Relaxed structures from a DFT study of these cases:
- the reaction IMe → C5H7N2* + H* (by C-H scission; IMe = 1,3-dimethylimidazol-2-ylidene) on bare W(110)
- 1,3-dimethylimidazol-2-ylidene adsorbed on bare W(110)

They can include metastable forms and reference structures, such as a clean host or a free molecule. Learned potentials proposed many of the starting structures, and made any amorphous part.

A slab (C5H8N2W64), relaxed in r2SCAN+rVV10 with the first 32 atoms held:
79
Lattice="10.9511 0 0 -3.6504 10.3248 0 0 0 27.5" pbc="T T F"
W 0.913 1.291 6
W 3.65 1.291 6
W 6.388 1.291 6
W 9.126 1.291 6
W 0 3.872 6
W 2.738 3.872 6
W 5.476 3.872 6
W 8.213 3.872 6
W -0.913 6.453 6
W 1.825 6.453 6
W 4.563 6.453 6
W 7.301 6.453 6
W -1.825 9.034 6
W 0.913 9.034 6
W 3.65 9.034 6
W 6.388 9.034 6
W 0 0 8.235
W 2.738 0 8.235
W 5.476 0 8.235
W 8.213 0 8.235
W -0.913 2.581 8.235
W 1.825 2.581 8.235
W 4.563 2.581 8.235
W 7.301 2.581 8.235
W -1.825 5.162 8.235
W 0.913 5.162 8.235
W 3.65 5.162 8.235
W 6.388 5.162 8.235
W -2.738 7.744 8.235
W 0 7.744 8.235
W 2.738 7.744 8.235
W 5.476 7.744 8.235
W 0.908 1.278 10.459
W 3.643 1.289 10.482
W 6.374 1.3 10.486
W 9.122 1.289 10.478
W 0.013 3.864 10.485
W 2.742 3.869 10.484
W 5.475 3.879 10.482
W 8.219 3.869 10.463
W -0.906 6.448 10.475
W 1.837 6.444 10.486
W 4.573 6.461 10.459
W 7.307 6.45 10.481
W -1.821 9.03 10.481
W 0.918 9.03 10.463
W 3.65 9.039 10.478
W 6.389 9.034 10.488
W 7.311 2.586 12.642
W 10.022 2.572 12.618
W -1.819 5.15 12.645
W 6.426 5.171 12.61
W 0.013 7.742 12.645
W 2.74 7.763 12.619
W 5.482 7.751 12.633
W -0.908 10.286 12.61
W 1.825 10.313 12.642
W 7.295 10.315 12.633
W 1.823 2.546 12.701
W 0.857 5.201 12.721
W 3.683 5.176 12.701
W -2.734 7.741 12.65
W 4.57 10.32 12.653
W 4.584 2.567 12.763
C 2.005 4.391 14.293
C 3.343 2.548 14.772
N 1.957 2.996 14.752
C 4.188 3.743 14.772
N 3.304 4.901 14.752
H 3.546 1.691 15.401
H 5.064 3.838 15.4
H 0.098 3.061 15.664
H 2.623 6.633 15.663
H 1.006 1.553 15.92
C 1.082 2.64 15.869
C 3.348 5.844 15.869
H 4.347 6.277 15.922
H 1.476 3.043 16.807
H 3.096 5.338 16.807

A slab (C5H8N2W64), relaxed in r2SCAN+rVV10 with the first 32 atoms held:
79
Lattice="10.9511 0 0 -3.6504 10.3248 0 0 0 27.5" pbc="T T F"
W 0.913 1.291 6
W 3.65 1.291 6
W 6.388 1.291 6
W 9.126 1.291 6
W 0 3.872 6
W 2.738 3.872 6
W 5.476 3.872 6
W 8.213 3.872 6
W -0.913 6.453 6
W 1.825 6.453 6
W 4.563 6.453 6
W 7.301 6.453 6
W -1.825 9.034 6
W 0.913 9.034 6
W 3.65 9.034 6
W 6.388 9.034 6
W 0 0 8.235
W 2.738 0 8.235
W 5.476 0 8.235
W 8.213 0 8.235
W -0.913 2.581 8.235
W 1.825 2.581 8.235
W 4.563 2.581 8.235
W 7.301 2.581 8.235
W -1.825 5.162 8.235
W 0.913 5.162 8.235
W 3.65 5.162 8.235
W 6.388 5.162 8.235
W -2.738 7.744 8.235
W 0 7.744 8.235
W 2.738 7.744 8.235
W 5.476 7.744 8.235
W 0.9 1.284 10.474
W 3.639 1.274 10.457
W 6.379 1.3 10.475
W 9.128 1.294 10.478
W 0.005 3.865 10.49
W 2.737 3.851 10.471
W 5.469 3.882 10.503
W 8.209 3.882 10.498
W -0.905 6.444 10.484
W 1.824 6.444 10.47
W 4.591 6.467 10.455
W 7.32 6.453 10.474
W -1.822 9.028 10.485
W 0.916 9.029 10.465
W 3.65 9.041 10.464
W 6.392 9.035 10.486
W 0.019 0.01 12.643
W 8.221 0.009 12.646
W 7.344 2.553 12.634
W 3.645 5.268 12.63
W 0.018 7.717 12.647
W 8.207 7.715 12.648
W 2.727 7.796 12.609
W 5.491 7.763 12.611
W -0.903 10.287 12.614
W 1.825 10.313 12.632
W 4.587 2.507 12.718
W -0.882 2.579 12.654
W 1.866 2.576 12.707
W -1.816 5.147 12.659
W 0.924 5.155 12.681
W 6.364 5.123 12.786
C 4.902 4.432 14.31
C 2.54 4.329 14.581
C 3.074 2.92 14.654
N 4.559 3.046 14.734
N 3.717 5.2 14.708
H 1.729 4.617 15.251
H 2.698 2.25 15.424
H 4.675 6.81 15.591
H 2.896 6.877 15.634
C 3.767 6.225 15.742
H 6.307 2.635 15.772
C 5.234 2.496 15.908
H 5.018 1.429 15.972
H 3.775 5.766 16.735
H 4.901 3.01 16.815

A slab (C5H8N2W64), relaxed in r2SCAN+rVV10 with the first 32 atoms held:
79
Lattice="10.9511 0 0 -3.6504 10.3248 0 0 0 27.5" pbc="T T F"
W 0.913 1.291 6
W 3.65 1.291 6
W 6.388 1.291 6
W 9.126 1.291 6
W 0 3.872 6
W 2.738 3.872 6
W 5.476 3.872 6
W 8.213 3.872 6
W -0.913 6.453 6
W 1.825 6.453 6
W 4.563 6.453 6
W 7.301 6.453 6
W -1.825 9.034 6
W 0.913 9.034 6
W 3.65 9.034 6
W 6.388 9.034 6
W 0 0 8.235
W 2.738 0 8.235
W 5.476 0 8.235
W 8.213 0 8.235
W -0.913 2.581 8.235
W 1.825 2.581 8.235
W 4.563 2.581 8.235
W 7.301 2.581 8.235
W -1.825 5.162 8.235
W 0.913 5.162 8.235
W 3.65 5.162 8.235
W 6.388 5.162 8.235
W -2.738 7.744 8.235
W 0 7.744 8.235
W 2.738 7.744 8.235
W 5.476 7.744 8.235
W 0.912 1.289 10.481
W 3.649 1.27 10.457
W 6.377 1.293 10.486
W 9.128 1.288 10.475
W 0 3.873 10.467
W 2.747 3.86 10.485
W 5.463 3.877 10.494
W 8.206 3.877 10.476
W -0.909 6.452 10.473
W 1.832 6.45 10.473
W 4.577 6.452 10.476
W 7.309 6.459 10.464
W -1.826 9.029 10.485
W 0.914 9.034 10.475
W 3.65 9.035 10.472
W 6.388 9.033 10.485
W 2.757 0.012 12.638
W 7.351 2.543 12.623
W -0.907 2.58 12.643
W 1.816 2.576 12.621
W -1.809 5.162 12.627
W 0.887 5.165 12.623
W -2.731 7.74 12.631
W 0.005 7.749 12.646
W 5.474 7.746 12.637
W 2.729 7.756 12.626
W 4.574 10.317 12.646
W 5.482 0.005 12.651
W 4.582 2.589 12.746
W 6.417 5.145 12.708
W 3.605 5.188 12.691
W -3.642 10.321 12.651
C 4.834 4.072 14.289
N 6.093 4.637 14.853
N 3.769 4.881 14.916
H 7.049 2.774 15.077
H 2.467 3.268 15.201
C 6.941 3.718 15.63
C 5.725 5.812 15.586
C 4.399 5.946 15.622
C 2.737 4.193 15.713
H 7.925 4.167 15.765
H 1.858 4.836 15.786
H 6.496 6.453 15.985
H 3.799 6.731 16.055
H 6.469 3.497 16.592
H 3.13 3.961 16.707

A slab (C5H8N2W64), relaxed in r2SCAN+rVV10 with the first 32 atoms held:
79
Lattice="10.9511 0 0 -3.6504 10.3248 0 0 0 27.5" pbc="T T F"
W 0.913 1.291 6
W 3.65 1.291 6
W 6.388 1.291 6
W 9.126 1.291 6
W 0 3.872 6
W 2.738 3.872 6
W 5.476 3.872 6
W 8.213 3.872 6
W -0.913 6.453 6
W 1.825 6.453 6
W 4.563 6.453 6
W 7.301 6.453 6
W -1.825 9.034 6
W 0.913 9.034 6
W 3.65 9.034 6
W 6.388 9.034 6
W 0 0 8.235
W 2.738 0 8.235
W 5.476 0 8.235
W 8.213 0 8.235
W -0.913 2.581 8.235
W 1.825 2.581 8.235
W 4.563 2.581 8.235
W 7.301 2.581 8.235
W -1.825 5.162 8.235
W 0.913 5.162 8.235
W 3.65 5.162 8.235
W 6.388 5.162 8.235
W -2.738 7.744 8.235
W 0 7.744 8.235
W 2.738 7.744 8.235
W 5.476 7.744 8.235
W 0.906 1.272 10.462
W 3.646 1.293 10.484
W 6.375 1.296 10.483
W 9.129 1.283 10.48
W 0.01 3.861 10.487
W 2.739 3.862 10.49
W 5.476 3.883 10.48
W 8.219 3.867 10.466
W -0.905 6.447 10.475
W 1.836 6.445 10.485
W 7.311 6.445 10.479
W 4.575 6.468 10.457
W -1.824 9.032 10.478
W 0.917 9.034 10.465
W 3.649 9.039 10.479
W 6.389 9.024 10.493
W 7.295 2.578 12.639
W 10.042 2.56 12.625
W 6.447 5.141 12.635
W 9.129 5.146 12.649
W -2.731 7.731 12.649
W 0.008 7.735 12.635
W 5.531 7.739 12.634
W -0.91 10.307 12.618
W 1.814 10.31 12.647
W 7.303 10.309 12.646
W 8.236 0.004 12.658
W 1.821 2.558 12.709
W 0.865 5.198 12.715
W 3.703 5.172 12.668
W 2.725 7.735 12.673
W 4.594 2.541 12.761
H 3.119 9.425 13.73
C 2.114 4.541 14.292
C 3.556 6.609 14.563
N 2.274 3.154 14.748
C 3.745 2.895 14.796
C 4.379 4.224 14.759
N 3.32 5.188 14.784
H 2.672 7.149 14.954
H 4.459 6.897 15.104
H 5.281 4.466 15.309
H 4.022 2.192 15.575
H 0.477 3.07 15.799
C 1.521 2.799 15.957
H 1.595 1.722 16.106
H 1.923 3.334 16.824
